Relaxed structures from a DFT study of these cases:
- a Ga dangling bond (backed by three N) with added F near the interface of SiO2 on the polar faces of Al0.25Ga0.75N
- a Ga dangling bond (backed by three N) near the interface of SiO2 on the polar faces of Al0.25Ga0.75N

They can include metastable forms and reference structures, such as a clean host or a free molecule. Learned potentials proposed many of the starting structures, and made any amorphous part.

A periodic cell (Al20FGa59H5N75O73Si33, charge -2), relaxed in r2SCAN:
266
Lattice="11.4786 0 0 -0.4415 11.4701 0 0.8757 -0.6175 24.9292" pbc="T T T"
N 2.269 8.835 0.415
N 8.467 7.174 0.474
N 4.594 11.053 0.559
N 9.372 4.149 0.651
N 6.216 4.885 0.716
N 3.269 5.708 0.686
N 0.13 6.438 0.668
N 5.397 7.923 0.655
N 1.844 0.405 0.839
N 7.195 1.895 0.84
N 1.005 3.384 0.816
N 10.724 9.556 0.813
N 7.754 10.317 0.811
N 10.344 1.127 0.902
N 4.104 2.688 0.928
Ga 8.004 5.399 1.241
Ga 1.891 7.022 1.243
Ga 10.265 7.705 1.218
Ga 4.066 9.289 1.198
Ga 6.762 0.077 1.335
Ga 3.712 0.839 1.293
Ga 11.125 4.69 1.315
Ga 7.191 8.508 1.295
Al 1.019 10.056 1.266
Al 0.563 1.649 1.442
Ga 8.981 2.385 1.388
Ga 2.756 3.966 1.404
Al 4.993 6.165 1.354
Al 9.455 10.847 1.416
Ga 5.881 3.162 1.481
N 11.138 4.679 3.25
N 8.003 5.439 3.216
N 4.978 6.208 3.245
N 1.943 7.001 3.217
N 10.242 7.711 3.181
N 7.128 8.475 3.231
N 4.077 9.215 3.187
N 1.069 9.973 3.17
N 6.741 0.08 3.274
N 3.695 0.844 3.256
N 0.595 1.636 3.296
N 8.941 2.396 3.321
N 2.777 3.987 3.328
N 9.413 10.785 3.279
N 5.878 3.198 3.385
Ga 1.917 0.318 3.866
Ga 10.292 1.114 3.916
Ga 4.09 2.644 3.935
Ga 1 3.428 3.934
Ga 9.362 4.201 3.913
Al 6.287 4.967 3.912
Al 3.233 5.736 3.889
Ga 0.131 6.47 3.859
Ga 8.485 7.212 3.884
Al 5.393 7.976 3.853
Al 2.351 8.749 3.857
Ga 10.748 9.489 3.852
Ga 7.629 10.265 3.904
Ga 4.54 11.01 3.906
Ga 7.177 1.866 3.957
N 1.903 0.326 5.798
N 10.282 1.102 5.835
N 9.41 4.204 5.845
N 6.291 4.961 5.795
N 3.204 5.739 5.774
N 0.153 6.436 5.809
N 8.49 7.233 5.821
N 5.381 8.012 5.751
N 2.374 8.724 5.762
N 10.737 9.494 5.784
N 7.585 10.297 5.843
N 7.155 1.828 5.88
N 4.08 2.636 5.862
N 0.963 3.435 5.853
N 4.563 10.994 5.86
Al 1.897 6.968 6.397
Al 4.104 9.234 6.442
Ga 1.025 10.005 6.44
Ga 9.394 10.767 6.436
Al 6.731 0.074 6.473
Ga 3.663 0.828 6.474
Ga 0.579 1.612 6.46
Ga 8.948 2.39 6.451
Ga 5.862 3.178 6.491
Ga 2.749 3.952 6.459
Al 11.151 4.689 6.451
Ga 8.045 5.452 6.517
Ga 4.973 6.233 6.509
Ga 10.273 7.72 6.465
Ga 7.142 8.491 6.494
N 11.149 4.65 8.316
N 1.903 6.941 8.259
N 4.142 9.206 8.339
N 6.722 0.095 8.356
N 3.63 0.867 8.421
N 0.607 1.558 8.387
N 8.939 2.373 8.356
N 5.825 3.212 8.433
N 2.781 3.903 8.379
N 7.998 5.423 8.449
N 10.247 7.734 8.39
N 7.102 8.467 8.439
N 1.032 10.057 8.377
N 9.39 10.755 8.354
N 5.023 6.228 8.48
Ga 2.337 8.704 8.934
Al 1.897 0.328 9.008
Ga 10.266 1.085 8.966
Ga 7.174 1.895 9.024
Al 4.079 2.664 8.951
Ga 0.997 3.38 9.033
Ga 9.386 4.16 9.021
Ga 0.125 6.451 8.996
Ga 7.617 10.262 8.998
Ga 4.528 11.005 9.008
Al 6.285 4.943 9.147
Ga 3.213 5.693 9.065
Ga 8.488 7.219 9.14
Ga 10.729 9.503 9.062
Al 5.391 7.987 9.152
N 4.058 2.675 10.795
N 2.322 8.652 10.831
N 1.921 0.335 10.946
N 10.25 1.118 10.865
N 9.392 4.093 10.924
N 0.189 6.419 10.859
N 7.64 10.28 10.913
N 7.227 1.898 10.958
N 0.971 3.265 10.962
N 3.188 5.689 10.993
N 8.438 7.208 11.046
N 10.765 9.591 11.011
N 4.5 10.99 10.991
N 6.278 4.904 11.096
N 5.301 8.062 11.121
Ga 3.709 0.923 11.365
Ga 6.748 0.105 11.517
Al 0.511 1.513 11.533
Ga 11.181 4.673 11.484
Al 1.842 6.919 11.513
Ga 1.096 9.967 11.484
Ga 9.396 10.809 11.494
Al 8.986 2.368 11.558
Ga 5.798 3.072 11.599
Ga 2.716 3.889 11.651
Ga 8.13 5.408 11.681
Ga 7.18 8.509 11.685
Al 3.893 9.286 11.657
Ga 4.923 6.197 11.792
Ga 10.346 7.732 12.084
O 5.207 2.114 13.111
O 2.838 9.656 13.132
O 11.689 0.937 13.154
H 2.76 3.753 13.173
F 1.945 7.04 13.173
O 6.913 -0.035 13.292
O 9.291 2.139 13.256
O 11.334 4.955 13.261
O 8.637 5.206 13.417
O 7.444 8.934 13.459
O 4.988 6.11 13.634
O 9.054 11.05 13.774
Si 10.285 1.083 13.949
Si 7.468 10.43 14.034
Si 10.057 5.21 14.179
Si 5.306 2.403 14.697
Si 3.094 9.364 14.733
O 6.448 3.565 14.87
Si 4.262 6.417 15.036
O 3.672 7.912 15.037
O 4.25 10.446 15.004
O 10.113 6.559 15.141
O 3.811 2.812 15.181
O 10.155 4.043 15.311
O 3.056 5.342 15.32
O 10.682 1.492 15.469
O 6.903 10.508 15.564
O 5.786 1.209 15.682
O 1.212 3.306 15.676
Si 2.745 3.837 15.825
O 1.845 9.565 15.773
Si 5.852 -0.386 15.9
Si 11.13 2.98 15.996
O 7.852 5.571 16.033
Si 7.229 4.059 16.189
Si 9.037 6.678 16.318
O 5.24 6.442 16.383
O 8.673 8.269 16.548
O 10.914 9.721 16.699
O 8.242 2.949 16.798
Si 0.981 9.434 17.135
O 3.027 3.817 17.407
O 6.095 4.19 17.355
Si 9.472 9.41 17.385
O 5.011 10.667 17.409
O 10.747 3.026 17.592
O 8.581 10.741 17.695
Si 5.713 5.711 17.757
O 9.591 6.239 17.788
O 1.077 7.986 17.921
Si 9.201 2.946 18.11
O 1.484 10.571 18.215
O 7.024 6.273 18.593
Si 3.184 4.651 18.753
O 4.47 5.642 18.787
O 9.878 8.91 18.883
Si 5.436 -0.375 18.954
Si 8.516 0.066 19.037
O 9.019 1.589 18.958
O 1.889 5.6 18.952
Si 8.554 5.788 18.952
O 4.51 0.95 19.139
O 8.74 4.177 19.082
O 6.942 0.054 19.296
Si 1.432 7.115 19.262
Si 1.715 -0.34 19.731
O 3.388 3.48 19.843
O 4.506 9.79 19.815
O 2.102 1.216 19.945
O 2.664 7.871 19.987
Si 3.58 1.9 20.083
Si 9.996 9.843 20.207
O 11.221 10.886 20.154
O 9.004 6.491 20.335
O 11.663 6.906 20.305
O 8.693 10.772 20.334
Si 3.309 9.161 20.712
O 2.18 10.317 20.798
Si 10.276 7.138 21.092
O 10.144 8.732 21.353
O 4.312 1.914 21.522
O 5.765 -0.254 22.074
O 3.648 8.694 22.241
Si 5.226 1.158 22.59
O 10.163 6.476 22.607
O 6.151 8.63 23.126
O 5.336 4.179 23.202
O 1.556 7.305 23.197
O 10.176 1.907 23.345
O 8.765 4.094 23.336
O 11.475 4.249 23.253
O 2.737 4.706 23.305
O 6.43 1.93 23.362
O 7.403 6.254 23.368
O 8.18 -0.565 23.536
O 1.527 0.877 23.463
O 4.676 6.601 23.501
O 8.727 8.332 23.529
Si 2.68 8.386 23.528
Ga 5.994 10.364 23.511
Ga 1.167 5.568 23.649
O 1.964 9.861 23.639
O 10.314 10.354 23.59
O 4.107 0.64 23.723
Ga 7.005 3.714 23.709
Si 8.958 6.75 23.667
Si 10.189 3.451 23.766
Si 4.189 5.071 23.816
Si 6.144 7.229 23.809
Ga 11.262 0.593 23.859
Si 2.688 -0.062 24.012
Si 8.843 9.858 23.973
H 8.03 1.249 24.744
H 1.909 2.752 24.721
H 11.546 9.031 24.722
H 5.075 2.115 24.845

A periodic cell (Al20FGa59H5N75O73Si33), relaxed in r2SCAN:
266
Lattice="11.4786 0 0 -0.4415 11.4701 0 0.8757 -0.6175 24.9292" pbc="T T T"
N 2.297 8.816 0.433
N 8.49 7.147 0.488
N 4.619 11.039 0.582
N 9.4 4.127 0.679
N 6.239 4.863 0.741
N 3.293 5.689 0.709
N 0.157 6.419 0.695
N 5.419 7.905 0.676
N 1.029 3.362 0.842
N 10.749 9.534 0.839
N 7.777 10.303 0.848
N 1.873 0.386 0.857
N 10.369 1.106 0.929
N 7.222 1.875 0.869
N 4.131 2.664 0.949
Ga 10.288 7.683 1.228
Ga 4.091 9.273 1.207
Ga 3.736 0.817 1.31
Ga 11.152 4.67 1.331
Ga 8.028 5.376 1.252
Ga 1.919 7.006 1.256
Ga 7.215 8.489 1.303
Al 1.047 10.036 1.272
Ga 6.785 0.057 1.357
Ga 9.01 2.363 1.409
Ga 2.783 3.943 1.414
Al 5.018 6.146 1.366
Al 9.482 10.827 1.436
Al 0.589 1.624 1.459
Ga 5.906 3.14 1.498
N 8.031 5.411 3.24
N 1.971 6.978 3.245
N 10.271 7.685 3.206
N 4.106 9.193 3.21
N 1.096 9.95 3.19
N 6.772 0.052 3.306
N 3.719 0.817 3.284
N 0.622 1.605 3.323
N 2.804 3.958 3.347
N 11.167 4.651 3.278
N 5.007 6.184 3.266
N 7.159 8.45 3.253
N 9.443 10.759 3.31
N 8.972 2.365 3.353
N 5.904 3.168 3.411
Ga 1.944 0.289 3.883
Ga 10.322 1.084 3.939
Ga 4.114 2.616 3.945
Ga 1.031 3.397 3.942
Ga 9.388 4.171 3.922
Al 6.314 4.939 3.918
Al 3.263 5.707 3.89
Ga 0.16 6.444 3.863
Ga 8.511 7.185 3.888
Al 5.422 7.952 3.858
Al 2.381 8.729 3.866
Ga 10.78 9.464 3.859
Ga 7.661 10.237 3.919
Ga 4.569 10.985 3.917
Ga 7.206 1.837 3.971
N 1.93 0.291 5.833
N 6.318 4.928 5.814
N 3.237 5.703 5.785
N 0.182 6.403 5.838
N 8.519 7.198 5.844
N 5.415 7.984 5.77
N 2.405 8.707 5.786
N 10.773 9.464 5.809
N 10.317 1.062 5.878
N 7.187 1.795 5.908
N 4.103 2.604 5.886
N 0.994 3.395 5.873
N 9.434 4.165 5.869
N 7.628 10.264 5.881
N 4.596 10.969 5.884
Al 11.178 4.642 6.439
Al 1.941 6.943 6.375
Al 4.139 9.211 6.443
Al 6.765 0.04 6.484
Ga 3.692 0.795 6.484
Ga 0.614 1.579 6.486
Ga 8.978 2.348 6.463
Ga 5.886 3.141 6.487
Ga 2.775 3.92 6.464
Ga 8.071 5.415 6.51
Ga 5.002 6.205 6.499
Ga 10.299 7.695 6.45
Ga 7.173 8.459 6.496
Ga 1.052 9.977 6.462
Ga 9.437 10.726 6.465
N 1.966 6.919 8.244
N 11.174 4.599 8.32
N 4.186 9.181 8.35
N 6.767 0.049 8.381
N 3.656 0.827 8.447
N 0.644 1.528 8.438
N 8.976 2.323 8.387
N 5.845 3.168 8.443
N 2.797 3.874 8.405
N 10.277 7.7 8.407
N 1.051 10.023 8.435
N 9.456 10.693 8.416
N 8.019 5.383 8.467
N 5.054 6.2 8.486
N 7.143 8.424 8.466
Ga 0.191 6.406 8.845
Ga 2.389 8.684 8.926
Ga 10.307 1.036 8.993
Ga 7.195 1.856 9.02
Al 4.096 2.624 8.954
Ga 9.404 4.114 9.01
Ga 7.664 10.223 9.015
Ga 4.561 10.982 9.014
Al 1.935 0.295 9.056
Ga 1.022 3.346 9.054
Al 6.291 4.896 9.125
Ga 3.256 5.66 9.054
Ga 8.509 7.17 9.097
Al 5.424 7.957 9.146
Ga 10.784 9.443 9.106
N 0.274 6.404 10.712
N 4.054 2.651 10.803
N 2.401 8.635 10.821
N 10.296 1.023 10.904
N 9.404 4.051 10.936
N 7.707 10.226 10.935
N 1.941 0.3 11.009
N 7.242 1.861 10.963
N 0.955 3.281 11.04
N 3.216 5.673 11.004
N 4.537 10.973 11.005
N 6.267 4.867 11.073
N 8.537 7.148 11.071
N 5.372 8.034 11.138
N 10.829 9.389 11.25
Ga 3.752 0.905 11.441
Ga 11.163 4.692 11.434
Al 1.909 6.925 11.444
Ga 6.793 0.061 11.512
Al 9.003 2.301 11.541
Al 0.534 1.483 11.588
Ga 5.802 3.023 11.598
Ga 10.392 7.451 11.579
Al 3.955 9.278 11.643
Ga 1.223 9.928 11.632
Ga 9.444 10.73 11.594
Ga 2.754 3.872 11.666
Ga 8.074 5.31 11.666
Ga 7.229 8.486 11.711
Ga 4.953 6.175 11.8
O 10.724 5.891 12.88
O 5.148 2.044 13.097
F 1.639 7.152 13.079
O 2.713 9.729 13.097
O 11.689 0.958 13.219
O 9.261 2.123 13.239
H 2.761 3.78 13.192
O 6.926 -0.125 13.28
O 8.321 5.16 13.458
O 7.6 8.892 13.472
O 4.997 6.142 13.634
O 9.074 11.05 13.816
Si 10.265 1.111 13.978
Si 9.753 5.455 14.114
Si 7.494 10.388 14.063
Si 5.246 2.372 14.69
Si 3.012 9.394 14.716
O 6.323 3.593 14.829
O 10.374 4.205 14.911
O 3.535 7.901 14.876
O 4.24 10.405 14.938
Si 4.215 6.447 15.011
O 9.822 6.758 15.087
O 3.762 2.771 15.199
O 3.046 5.33 15.248
O 10.601 1.633 15.472
O 5.777 1.179 15.641
O 1.21 3.338 15.607
O 6.866 10.461 15.561
Si 2.734 3.848 15.823
O 1.807 9.608 15.784
Si 11.108 3.139 15.876
Si 5.374 11.054 15.88
O 7.686 5.694 15.981
Si 7.093 4.165 16.124
Si 8.819 6.832 16.336
O 5.123 6.548 16.392
O 8.219 3.133 16.649
O 8.516 8.415 16.591
O 10.868 9.716 16.657
Si 0.928 9.455 17.151
O 5.988 4.272 17.31
O 10.66 3.334 17.433
O 2.959 3.89 17.404
Si 9.425 9.51 17.384
O 4.94 10.661 17.379
O 8.593 10.879 17.629
O 9.457 6.336 17.74
Si 5.609 5.787 17.759
O 1.041 7.995 17.898
Si 9.14 3.107 17.996
O 1.402 10.588 18.238
O 6.926 6.358 18.571
O 9.003 1.724 18.801
Si 3.113 4.683 18.782
O 4.385 5.693 18.798
Si 5.414 -0.346 18.925
Si 8.455 5.878 18.939
O 9.829 9.023 18.877
Si 8.502 0.202 18.959
O 8.631 4.267 19.017
O 1.814 5.623 19.009
O 4.471 0.965 19.112
O 6.923 0.145 19.186
Si 1.388 7.162 19.273
Si 1.696 -0.321 19.77
O 3.363 3.492 19.835
O 4.522 9.819 19.806
O 2.083 1.238 19.962
O 2.641 7.92 19.954
Si 3.567 1.912 20.088
Si 9.934 9.936 20.221
O 11.219 10.901 20.244
O 8.941 6.556 20.31
O 11.599 7.033 20.298
O 8.682 10.944 20.273
Si 3.321 9.183 20.703
O 2.206 10.352 20.804
Si 10.202 7.212 21.086
O 9.982 8.798 21.35
O 4.333 1.914 21.509
O 5.789 -0.255 22.079
O 3.658 8.68 22.221
Si 5.241 1.158 22.59
O 10.134 6.5 22.575
O 5.359 4.177 23.218
O 1.581 7.288 23.213
O 6.145 8.624 23.152
O 11.477 4.265 23.274
O 2.756 4.677 23.332
O 6.444 1.924 23.373
O 10.199 1.896 23.371
O 8.787 4.097 23.372
O 7.402 6.236 23.382
O 1.544 0.857 23.488
O 4.677 6.595 23.527
Si 2.714 8.366 23.526
Ga 6.015 10.364 23.519
O 8.204 -0.579 23.562
O 8.715 8.31 23.589
O 10.336 10.327 23.629
O 4.124 0.637 23.726
Ga 7.024 3.702 23.723
Ga 1.195 5.555 23.668
Si 8.959 6.726 23.678
O 2.001 9.841 23.658
Si 10.211 3.441 23.789
Si 4.206 5.056 23.835
Si 6.151 7.219 23.826
Ga 11.279 0.573 23.879
Si 2.713 -0.077 24.025
Si 8.86 9.84 24.006
H 1.932 2.726 24.746
H 11.567 9.012 24.747
H 8.06 1.227 24.773
H 5.107 2.085 24.865

A periodic cell (Al20FGa59H5N75O73Si33, charge +1, net moment 1 μB), relaxed in r2SCAN:
266
Lattice="11.4786 0 0 -0.4415 11.4701 0 0.8757 -0.6175 24.9292" pbc="T T T"
N 2.301 8.811 0.427
N 8.494 7.146 0.489
N 4.623 11.037 0.586
N 9.405 4.125 0.679
N 6.246 4.867 0.738
N 3.301 5.683 0.708
N 0.163 6.414 0.692
N 5.422 7.904 0.673
N 1.034 3.358 0.844
N 10.752 9.531 0.841
N 7.781 10.301 0.849
N 1.88 0.383 0.855
N 10.374 1.101 0.928
N 7.226 1.874 0.866
N 4.133 2.658 0.94
Ga 10.294 7.679 1.229
Ga 4.093 9.268 1.209
Ga 3.739 0.812 1.318
Ga 11.158 4.667 1.333
Ga 8.04 5.377 1.258
Ga 1.921 7.003 1.255
Ga 7.221 8.487 1.304
Al 1.051 10.032 1.272
Ga 6.792 0.056 1.361
Ga 9.017 2.36 1.409
Ga 2.785 3.938 1.417
Al 5.023 6.148 1.37
Al 9.486 10.823 1.439
Al 0.593 1.62 1.459
Ga 5.909 3.138 1.491
N 8.037 5.409 3.242
N 1.976 6.975 3.244
N 10.276 7.682 3.208
N 4.111 9.19 3.21
N 1.102 9.948 3.19
N 6.776 0.05 3.308
N 3.723 0.815 3.287
N 0.627 1.602 3.324
N 2.81 3.955 3.348
N 11.172 4.648 3.281
N 5.012 6.181 3.267
N 7.163 8.448 3.254
N 9.448 10.757 3.313
N 8.977 2.363 3.354
N 5.909 3.167 3.405
Ga 1.947 0.285 3.885
Ga 10.328 1.081 3.94
Ga 4.12 2.614 3.945
Ga 1.036 3.393 3.943
Ga 9.394 4.168 3.923
Al 6.319 4.936 3.918
Al 3.268 5.705 3.891
Ga 0.166 6.441 3.864
Ga 8.517 7.183 3.889
Al 5.427 7.951 3.86
Al 2.385 8.727 3.867
Ga 10.786 9.462 3.86
Ga 7.667 10.235 3.92
Ga 4.574 10.982 3.919
Ga 7.21 1.836 3.97
N 1.933 0.289 5.836
N 6.323 4.925 5.815
N 3.242 5.701 5.787
N 0.187 6.402 5.841
N 8.524 7.197 5.847
N 5.419 7.982 5.772
N 2.408 8.705 5.788
N 10.777 9.462 5.812
N 10.322 1.059 5.881
N 7.191 1.793 5.908
N 4.108 2.602 5.888
N 0.999 3.392 5.877
N 9.439 4.163 5.872
N 7.632 10.262 5.883
N 4.6 10.967 5.885
Al 11.183 4.641 6.439
Al 1.946 6.942 6.376
Al 4.143 9.21 6.445
Al 6.769 0.037 6.484
Ga 3.696 0.792 6.485
Ga 0.619 1.577 6.488
Ga 8.982 2.346 6.463
Ga 5.891 3.138 6.487
Ga 2.781 3.918 6.463
Ga 8.076 5.413 6.509
Ga 5.007 6.203 6.497
Ga 10.304 7.694 6.452
Ga 7.177 8.457 6.496
Ga 1.055 9.975 6.465
Ga 9.441 10.723 6.466
N 1.969 6.918 8.248
N 11.178 4.598 8.324
N 6.771 0.045 8.383
N 3.66 0.826 8.448
N 0.648 1.526 8.444
N 8.98 2.32 8.389
N 5.848 3.165 8.444
N 2.8 3.873 8.409
N 10.282 7.7 8.411
N 4.19 9.18 8.352
N 1.054 10.023 8.44
N 9.46 10.69 8.418
N 8.024 5.381 8.469
N 5.057 6.198 8.487
N 7.147 8.421 8.468
Ga 0.195 6.405 8.849
Ga 2.393 8.685 8.93
Ga 10.311 1.032 8.997
Ga 7.199 1.851 9.019
Al 4.101 2.618 8.953
Ga 9.409 4.111 9.009
Ga 7.67 10.221 9.018
Ga 4.563 10.98 9.017
Al 1.942 0.293 9.065
Ga 1.026 3.342 9.052
Al 6.294 4.892 9.123
Ga 3.262 5.66 9.051
Ga 8.515 7.169 9.099
Al 5.427 7.955 9.146
Ga 10.79 9.443 9.114
N 0.274 6.403 10.715
N 4.047 2.655 10.805
N 2.403 8.634 10.822
N 10.296 1.02 10.906
N 9.406 4.048 10.936
N 7.711 10.224 10.938
N 1.947 0.302 11.018
N 7.24 1.859 10.962
N 0.948 3.28 11.049
N 3.215 5.675 11.008
N 4.537 10.974 11.008
N 6.267 4.863 11.073
N 8.539 7.147 11.072
N 5.373 8.033 11.139
N 10.832 9.389 11.256
Ga 11.159 4.699 11.444
Ga 6.791 0.058 11.513
Ga 3.758 0.907 11.466
Al 9.001 2.297 11.546
Al 1.906 6.931 11.45
Al 0.532 1.474 11.597
Ga 5.802 3.022 11.6
Ga 2.753 3.878 11.645
Ga 10.393 7.455 11.59
Al 3.954 9.28 11.647
Ga 1.227 9.929 11.646
Ga 9.444 10.729 11.612
Ga 8.072 5.314 11.668
Ga 7.227 8.485 11.715
Ga 4.958 6.18 11.803
O 10.713 5.892 12.883
O 5.133 2.022 13.086
F 1.62 7.156 13.081
O 2.7 9.732 13.094
O 11.684 0.946 13.224
O 9.259 2.116 13.241
H 2.731 3.796 13.185
O 6.923 -0.127 13.279
O 8.316 5.145 13.454
O 7.592 8.888 13.474
O 4.994 6.133 13.632
O 9.069 11.043 13.81
Si 10.26 1.105 13.985
Si 9.745 5.45 14.12
Si 7.486 10.384 14.067
Si 5.229 2.358 14.683
Si 2.998 9.387 14.715
O 6.31 3.576 14.819
O 10.368 4.197 14.906
O 3.525 7.893 14.858
O 4.231 10.392 14.929
Si 4.204 6.44 15.008
O 9.806 6.753 15.087
O 3.739 2.767 15.167
O 3.031 5.321 15.224
O 10.593 1.626 15.477
O 5.75 1.168 15.641
O 1.198 3.333 15.608
O 6.854 10.46 15.561
Si 2.721 3.844 15.814
O 1.793 9.598 15.779
Si 11.097 3.133 15.88
Si 5.358 11.042 15.879
O 7.671 5.683 15.97
Si 7.079 4.153 16.117
Si 8.8 6.823 16.336
O 5.102 6.538 16.391
O 8.206 3.124 16.643
O 8.494 8.405 16.587
O 10.848 9.702 16.649
Si 0.908 9.445 17.144
O 5.971 4.263 17.299
O 10.645 3.333 17.433
O 2.965 3.891 17.391
Si 9.406 9.499 17.379
O 4.92 10.643 17.376
O 8.575 10.869 17.623
O 9.441 6.326 17.737
Si 5.598 5.777 17.757
O 1.029 7.987 17.892
Si 9.126 3.099 17.993
O 1.379 10.578 18.232
O 6.914 6.349 18.566
O 8.995 1.715 18.796
Si 3.101 4.681 18.774
O 4.377 5.685 18.8
Si 5.396 -0.343 18.914
Si 8.443 5.867 18.938
O 9.809 9.011 18.873
Si 8.484 0.196 18.951
O 8.612 4.256 19.015
O 1.802 5.62 18.999
O 4.447 0.967 19.088
O 6.902 0.156 19.171
Si 1.377 7.158 19.267
Si 1.665 -0.331 19.76
O 3.337 3.486 19.827
O 4.508 9.84 19.825
O 2.051 1.23 19.942
O 2.633 7.916 19.95
Si 3.532 1.904 20.059
Si 9.907 9.927 20.215
O 11.191 10.894 20.24
O 8.933 6.539 20.312
O 11.591 7.035 20.296
O 8.652 10.931 20.267
Si 3.299 9.184 20.698
O 2.179 10.348 20.8
Si 10.192 7.208 21.079
O 9.957 8.79 21.348
O 4.291 1.887 21.49
O 5.866 -0.22 22.077
O 3.649 8.698 22.223
Si 5.211 1.161 22.566
O 10.137 6.502 22.576
O 6.128 8.622 23.149
O 5.365 4.161 23.211
O 1.591 7.273 23.203
O 6.404 1.965 23.337
O 11.49 4.251 23.27
O 2.761 4.657 23.335
O 10.195 1.887 23.379
O 8.807 4.1 23.359
O 7.406 6.222 23.386
O 1.549 0.86 23.492
O 4.696 6.568 23.509
Si 2.704 8.366 23.524
Ga 6.017 10.356 23.542
O 8.203 -0.579 23.568
O 8.694 8.306 23.592
O 10.337 10.32 23.627
O 4.133 0.589 23.699
Ga 7.052 3.764 23.725
Ga 1.2 5.545 23.664
Si 8.966 6.724 23.679
O 1.974 9.831 23.664
Si 10.224 3.434 23.789
Si 4.204 5.045 23.842
Si 6.157 7.216 23.825
Ga 11.282 0.565 23.876
Si 2.706 -0.09 24.025
Si 8.862 9.835 24.007
H 1.933 2.724 24.747
H 11.569 9.009 24.75
H 8.086 1.22 24.77
H 5.099 2.079 24.857
